Relaxed point defects in La6Au2C (P21/c)

Each is one defect in a periodic cell, named by the atoms that it adds and removes. Nearby atoms may have rearranged, and its site needn't be the most stable one. Unless it was free, the lattice is the bulk crystal's, which may come from another functional.

One La vacancy (Au12C6La35), relaxed in r2SCAN:
53
Lattice="6.9562 7.5038 0.0254 7.0776 0 10.4555 -7.1991 -15.0075 -20.8856" pbc="T T T"
La -3.005 -11.048 -18.217
La 2.082 -6.029 -16.177
C -3.676 -11.271 -15.719
La -1.554 -12.647 -15.144
La -2.443 -8.994 -15.135
Au -0.535 -10.593 -13.228
La 2.526 -3.942 -13.184
Au 3.68 -6.807 -12.996
La 0.695 -7.725 -12.842
La -1.307 -12.765 -11.018
La -2.088 -8.863 -11.05
La 4.62 -8.81 -10.898
C -0.198 -7.24 -10.562
C 6.807 -7.513 -10.402
La 1.982 -6.117 -9.781
La 1.149 -2.217 -9.843
La -0.676 -7.548 -8.115
La 6.11 -7.268 -7.905
Au 0.234 -11.937 -7.839
Au 0.257 -4.462 -7.805
Au 3.221 -0.663 -7.844
Au 3.159 -8.078 -7.693
La 4.173 -3.607 -7.666
La 1.313 -9.919 -5.851
La 1.3 -2.361 -5.82
La 2.149 -5.964 -5.709
C 3.407 -3.731 -5.202
La 4.662 -1.49 -4.68
La 5.557 2.383 -4.656
La 5.537 -5.103 -4.585
La 2.581 -3.944 -2.719
Au 3.806 -6.816 -2.569
Au 6.611 -3.036 -2.617
Au 3.786 0.684 -2.636
Au 6.529 4.465 -2.559
La 0.767 -0.217 -2.46
La 7.786 -0.206 -2.446
La 4.82 -1.344 -0.6
La 5.741 2.232 -0.59
La 5.673 -5.148 -0.531
C 6.968 -0.021 0.047
La 2.084 1.399 0.597
La 8.146 5.24 0.609
La 9.053 1.362 0.668
La 6.092 0.181 2.488
Au 3.103 -0.704 2.601
Au 7.234 3.066 2.673
La 4.337 -3.557 2.757
La 9.248 1.487 4.65
La 8.375 5.093 4.688
C 10.482 3.706 5.259
La 4.767 -1.547 5.85
La 9.691 3.512 7.742
